Relaxed point defects in Bi2Sn2Te5 (P-3m1)

Each is one defect in a periodic cell, named by the atoms that it adds and removes. Nearby atoms may have rearranged, and its site needn't be the most stable one. Unless it was free, the lattice is the bulk crystal's, which may come from another functional.

Bi in place of one Sn atom (Bi33Sn31Te80, charge +1), relaxed in r2SCAN+rVV10:
144
Lattice="17.7198 0 0 8.8599 15.3458 0 0 0 17.7622" pbc="T T T"
Te -0.001 0 0.001
Te 15.503 3.838 0
Te 19.933 3.837 0
Bi 17.711 2.55 1.844
Sn 4.439 2.557 1.857
Sn 8.851 2.555 1.862
Sn 13.261 2.555 1.862
Sn 6.636 6.391 1.869
Sn 11.064 6.391 1.869
Sn 15.485 6.405 1.865
Sn 19.937 6.406 1.86
Sn 8.852 10.227 1.868
Sn 13.282 10.229 1.863
Sn 17.712 10.229 1.857
Sn 22.141 10.226 1.861
Sn 24.346 14.042 1.857
Sn 11.076 14.05 1.862
Sn 15.5 14.063 1.858
Sn 19.925 14.063 1.858
Te 2.222 1.287 3.685
Te 6.646 1.288 3.693
Te 11.075 1.288 3.694
Te 15.504 1.283 3.68
Te 4.43 5.125 3.692
Te 8.86 5.123 3.693
Te 13.29 5.123 3.693
Te 17.725 5.122 3.681
Te 6.645 8.961 3.691
Te 11.078 8.963 3.692
Te 15.509 8.963 3.695
Te 19.934 8.962 3.693
Te 8.86 12.797 3.69
Te 13.293 12.8 3.694
Te 17.721 12.8 3.692
Te 22.147 12.797 3.694
Bi 8.84 0.014 5.73
Bi 17.703 0.008 5.743
Bi 6.625 3.848 5.738
Bi 11.053 3.846 5.74
Bi 15.484 3.84 5.744
Bi 19.916 3.843 5.747
Bi 8.84 7.68 5.74
Bi 13.266 7.676 5.74
Bi 22.136 7.679 5.738
Bi 11.051 11.513 5.737
Bi 15.479 11.509 5.73
Bi 19.922 11.509 5.727
Bi 24.349 11.513 5.738
Bi 17.701 7.705 5.769
Bi 13.298 15.339 5.769
Bi 22.103 15.336 5.77
Te 4.424 2.568 7.431
Te 8.848 2.567 7.428
Te 13.277 2.565 7.431
Te 17.709 2.566 7.433
Te 6.637 6.403 7.43
Te 11.064 6.402 7.43
Te 15.495 6.399 7.43
Te 19.93 6.402 7.431
Te 8.85 10.238 7.429
Te 13.28 10.238 7.427
Te 17.711 10.246 7.437
Te 22.139 10.238 7.426
Te 11.068 14.073 7.43
Te 15.507 14.067 7.437
Te 19.915 14.066 7.439
Te 24.356 14.073 7.429
Te 2.222 1.271 10.329
Te 6.65 1.271 10.327
Te 11.081 1.271 10.328
Te 15.51 1.272 10.328
Te 4.438 5.108 10.328
Te 8.866 5.107 10.325
Te 13.294 5.108 10.33
Te 17.727 5.107 10.327
Te 6.647 8.946 10.324
Te 11.082 8.945 10.326
Te 15.513 8.945 10.328
Te 19.94 8.944 10.329
Te 8.867 12.78 10.329
Te 13.299 12.78 10.328
Te 17.727 12.778 10.335
Te 22.154 12.779 10.33
Bi 2.23 3.827 12.011
Bi 6.662 3.822 12.01
Bi 11.092 3.824 12.012
Bi 15.524 3.828 12.012
Bi 4.439 7.667 12.011
Bi 8.875 7.667 11.987
Bi 13.315 7.669 12.01
Bi 17.737 7.666 12.013
Bi 6.657 11.506 12.011
Bi 11.098 11.507 12.011
Bi 15.521 11.502 12.023
Bi 19.952 11.501 12.025
Bi 8.877 15.34 12.011
Bi 13.308 15.337 12.012
Bi 17.737 15.34 12.02
Bi 22.166 15.337 12.013
Te 4.429 2.55 14.064
Te 8.857 2.549 14.065
Te 13.284 2.548 14.064
Te 17.716 2.548 14.06
Te 6.642 6.384 14.068
Te 11.068 6.389 14.069
Te 15.499 6.383 14.066
Te 19.932 6.384 14.065
Te 8.857 10.222 14.071
Te 13.283 10.219 14.066
Te 17.715 10.221 14.064
Te 22.149 10.218 14.066
Te 11.07 14.057 14.065
Te 15.502 14.057 14.064
Te 19.929 14.057 14.064
Te 24.36 14.057 14.066
Sn 2.233 1.276 15.865
Sn 6.654 1.278 15.891
Sn 11.079 1.276 15.893
Sn 15.502 1.276 15.865
Sn 4.468 5.135 15.856
Sn 8.867 5.117 15.894
Sn 13.264 5.135 15.858
Sn 17.725 5.126 15.865
Sn 6.65 8.953 15.895
Sn 11.082 8.957 15.899
Sn 15.514 8.957 15.893
Sn 19.937 8.957 15.893
Sn 8.867 12.752 15.854
Sn 13.302 12.791 15.89
Sn 17.726 12.79 15.892
Sn 22.15 12.791 15.891
Te 4.429 0 17.759
Te 8.858 0 17.76
Te 13.289 0 17.759
Te 6.639 3.837 17.756
Te 11.075 3.837 17.759
Te 4.429 7.67 17.756
Te 8.859 7.671 17.76
Te 13.289 7.67 17.76
Te 17.718 7.673 17.76
Te 6.646 11.509 17.755
Te 11.072 11.512 17.758
Te 15.503 11.509 17.76
Te 19.934 11.509 17.76

Bi in place of one Te atom (Bi33Sn32Te79, charge -1), relaxed in r2SCAN+rVV10:
144
Lattice="17.7198 0 0 8.8599 15.3458 0 0 0 17.7622" pbc="T T T"
Te 0 0 0.004
Te 4.428 0.001 0.002
Te 8.859 0.001 0
Te 13.292 0.001 0.004
Te 15.505 3.836 0.003
Te 19.932 3.835 0.003
Te 17.719 7.671 0.005
Te 15.506 11.511 -0.001
Te 19.931 11.51 -0.002
Sn 4.403 2.562 1.9
Sn 8.851 2.565 1.864
Sn 13.295 2.562 1.901
Sn 17.708 2.553 1.889
Sn 6.623 6.384 1.894
Sn 11.086 6.38 1.898
Sn 15.496 6.372 1.901
Sn 19.923 6.374 1.9
Sn 8.852 10.247 1.898
Sn 13.273 10.222 1.865
Sn 17.711 10.224 1.865
Sn 22.148 10.223 1.863
Sn 11.049 14.075 1.9
Sn 15.492 14.066 1.865
Sn 19.927 14.067 1.863
Sn 24.368 14.076 1.901
Te 2.211 1.289 3.699
Te 6.646 1.288 3.687
Te 11.075 1.286 3.686
Te 15.513 1.289 3.699
Te 4.464 5.14 3.662
Te 8.863 5.126 3.687
Te 13.265 5.134 3.665
Te 17.723 5.116 3.704
Te 6.64 8.963 3.688
Te 11.078 8.964 3.688
Te 15.509 8.96 3.688
Te 19.935 8.961 3.688
Te 8.862 12.759 3.657
Te 13.292 12.799 3.688
Te 17.722 12.797 3.679
Te 22.148 12.799 3.686
Bi 4.405 0.009 5.742
Bi 8.84 0.008 5.738
Bi 13.28 0.013 5.74
Bi 6.616 3.841 5.735
Bi 11.07 3.842 5.732
Bi 8.84 7.677 5.732
Bi 13.278 7.666 5.733
Bi 17.701 7.673 5.744
Bi 22.124 7.669 5.736
Bi 11.05 11.522 5.735
Bi 15.485 11.515 5.738
Bi 19.916 11.518 5.739
Bi 24.354 11.529 5.733
Bi 17.703 0.109 5.891
Bi 15.582 3.791 5.886
Bi 19.829 3.796 5.88
Te 4.433 2.561 7.436
Te 8.855 2.571 7.413
Te 13.276 2.56 7.437
Te 6.639 6.401 7.422
Te 11.069 6.4 7.421
Te 15.499 6.412 7.44
Te 19.927 6.41 7.442
Te 8.852 10.237 7.422
Te 13.278 10.233 7.413
Te 17.714 10.237 7.426
Te 22.149 10.238 7.411
Te 11.079 14.068 7.44
Te 15.498 14.074 7.424
Te 19.931 14.077 7.423
Te 24.347 14.071 7.44
Bi 17.712 2.566 7.759
Te 2.222 1.271 10.338
Te 6.657 1.268 10.348
Te 11.07 1.268 10.346
Te 15.5 1.265 10.342
Te 4.44 5.111 10.343
Te 8.866 5.108 10.339
Te 13.287 5.11 10.342
Te 17.724 5.12 10.34
Te 6.651 8.945 10.339
Te 11.075 8.943 10.338
Te 15.503 8.953 10.344
Te 19.942 8.95 10.342
Te 8.864 12.777 10.344
Te 13.298 12.774 10.348
Te 22.151 12.775 10.343
Te 17.723 12.778 10.36
Bi 2.236 3.836 12.028
Bi 6.67 3.832 12.036
Bi 11.085 3.83 12.037
Bi 15.517 3.833 12.028
Bi 4.452 7.673 12.035
Bi 8.877 7.666 12.033
Bi 13.3 7.671 12.035
Bi 17.735 7.694 12.035
Bi 6.66 11.495 12.037
Bi 11.093 11.495 12.037
Bi 15.516 11.502 12.045
Bi 19.954 11.502 12.041
Bi 8.876 15.334 12.03
Bi 13.322 15.332 12.036
Bi 17.736 15.343 12.045
Bi 22.148 15.326 12.037
Te 4.422 2.547 14.069
Te 8.858 2.546 14.076
Te 13.292 2.549 14.07
Te 17.716 2.548 14.07
Te 6.636 6.378 14.065
Te 11.075 6.38 14.066
Te 15.501 6.382 14.069
Te 19.928 6.382 14.068
Te 8.856 10.223 14.066
Te 13.286 10.22 14.074
Te 17.717 10.221 14.081
Te 22.146 10.223 14.075
Te 11.067 14.059 14.069
Te 15.496 14.062 14.082
Te 19.935 14.059 14.081
Te 24.364 14.059 14.07
Sn 2.223 1.281 15.91
Sn 6.646 1.292 15.914
Sn 11.086 1.291 15.914
Sn 15.51 1.282 15.909
Sn 4.44 5.121 15.908
Sn 8.865 5.133 15.926
Sn 13.291 5.121 15.91
Sn 17.725 5.12 15.908
Sn 6.664 8.947 15.925
Sn 11.067 8.947 15.926
Sn 15.506 8.948 15.915
Sn 19.946 8.947 15.913
Sn 8.866 12.785 15.91
Sn 13.286 12.791 15.914
Sn 17.726 12.793 15.906
Sn 22.165 12.792 15.914
Te 8.864 7.67 17.722
Te 6.643 3.833 17.759
Te 11.074 3.833 17.76
Te 13.296 7.676 17.759
Te 22.143 7.673 17.76
Te 11.078 11.51 17.76
Te 24.361 11.509 17.759

Sn in place of one Bi atom (Bi31Sn33Te80, charge -1), relaxed in r2SCAN+rVV10:
144
Lattice="17.7198 0 0 8.8599 15.3458 0 0 0 17.7622" pbc="T T T"
Te -0.001 -0.001 0.006
Te 4.429 0.001 0.001
Te 8.855 0.001 0.011
Te 13.287 0.002 0.002
Te 15.503 3.838 0.002
Te 19.933 3.838 0.001
Te 13.289 7.674 0.006
Te 17.718 7.674 0.006
Te 22.145 7.674 0.005
Te 6.644 11.507 0.002
Te 11.074 11.508 0.002
Te 15.5 11.511 0.01
Te 19.933 11.512 0.008
Sn 4.397 2.545 1.906
Sn 13.302 2.544 1.909
Sn 17.709 2.543 1.897
Sn 8.851 2.555 1.887
Sn 6.635 6.394 1.885
Sn 11.066 6.391 1.885
Sn 15.49 6.387 1.878
Sn 19.93 6.388 1.876
Sn 13.272 10.225 1.879
Sn 17.709 10.228 1.875
Sn 22.146 10.227 1.877
Sn 8.849 10.255 1.91
Sn 11.054 14.07 1.898
Sn 15.491 14.071 1.879
Sn 19.926 14.073 1.878
Sn 24.363 14.069 1.895
Te 2.223 1.291 3.683
Te 6.647 1.291 3.698
Te 11.074 1.29 3.699
Te 15.499 1.29 3.681
Te 4.431 5.128 3.699
Te 8.858 5.128 3.706
Te 13.288 5.128 3.698
Te 17.721 5.122 3.701
Te 6.643 8.961 3.7
Te 11.073 8.958 3.699
Te 15.504 8.961 3.697
Te 19.936 8.962 3.696
Te 8.862 12.785 3.68
Te 13.288 12.799 3.701
Te 17.721 12.8 3.696
Te 22.152 12.799 3.701
Bi 8.841 0.003 5.748
Bi 6.618 3.84 5.744
Bi 11.061 3.838 5.744
Bi 8.837 7.688 5.747
Bi 13.27 7.679 5.747
Bi 17.698 7.677 5.75
Bi 22.126 7.682 5.749
Sn 17.702 0.01 5.763
Bi 15.515 3.822 5.766
Bi 19.888 3.824 5.771
Bi 11.052 11.55 5.77
Bi 15.482 11.516 5.752
Bi 19.916 11.519 5.751
Bi 24.349 11.555 5.774
Bi 13.237 15.337 5.769
Bi 22.166 15.338 5.769
Te 4.416 2.561 7.435
Te 8.852 2.565 7.429
Te 13.291 2.562 7.435
Te 17.71 2.556 7.441
Te 6.635 6.402 7.43
Te 11.066 6.401 7.429
Te 15.496 6.398 7.432
Te 19.924 6.403 7.433
Te 13.28 10.238 7.432
Te 17.712 10.237 7.431
Te 22.141 10.239 7.435
Te 8.852 10.252 7.441
Te 11.05 14.082 7.443
Te 15.496 14.074 7.432
Te 19.929 14.072 7.432
Te 24.372 14.088 7.444
Te 2.22 1.272 10.336
Te 6.65 1.272 10.336
Te 11.077 1.271 10.336
Te 15.507 1.272 10.337
Te 4.433 5.111 10.335
Te 8.863 5.108 10.334
Te 13.291 5.11 10.337
Te 17.723 5.117 10.336
Te 6.648 8.946 10.335
Te 11.078 8.944 10.336
Te 15.509 8.946 10.341
Te 19.937 8.946 10.341
Te 8.861 12.782 10.336
Te 13.298 12.78 10.335
Te 17.722 12.779 10.341
Te 22.149 12.78 10.335
Bi 2.23 3.836 12.025
Bi 6.664 3.834 12.031
Bi 11.083 3.832 12.033
Bi 15.519 3.837 12.024
Bi 4.446 7.667 12.032
Bi 8.874 7.662 12.032
Bi 13.302 7.667 12.034
Bi 17.733 7.666 12.035
Bi 6.656 11.502 12.025
Bi 11.094 11.502 12.024
Bi 15.517 11.506 12.033
Bi 19.951 11.506 12.032
Bi 8.876 15.341 12.024
Bi 13.31 15.338 12.025
Bi 17.734 15.342 12.034
Bi 22.16 15.338 12.025
Te 4.421 2.546 14.067
Te 8.852 2.546 14.066
Te 13.287 2.546 14.069
Te 17.713 2.547 14.072
Te 6.639 6.383 14.064
Te 11.069 6.383 14.065
Te 15.496 6.384 14.076
Te 19.931 6.385 14.075
Te 8.854 10.221 14.067
Te 13.279 10.221 14.076
Te 17.713 10.227 14.084
Te 22.148 10.223 14.074
Te 11.069 14.057 14.072
Te 15.498 14.062 14.078
Te 19.931 14.061 14.078
Te 24.362 14.059 14.073
Sn 2.222 1.285 15.905
Sn 6.645 1.294 15.916
Sn 11.079 1.293 15.914
Sn 15.505 1.284 15.906
Sn 4.442 5.112 15.914
Sn 8.863 5.12 15.93
Sn 13.286 5.111 15.916
Sn 17.723 5.115 15.909
Sn 6.659 8.952 15.913
Sn 11.068 8.952 15.916
Sn 15.508 8.956 15.902
Sn 19.941 8.957 15.901
Sn 8.864 12.787 15.906
Sn 13.29 12.795 15.911
Sn 17.723 12.795 15.905
Sn 22.158 12.795 15.91
Te 6.647 3.839 17.759
Te 11.071 3.839 17.759
Te 8.857 7.668 17.758
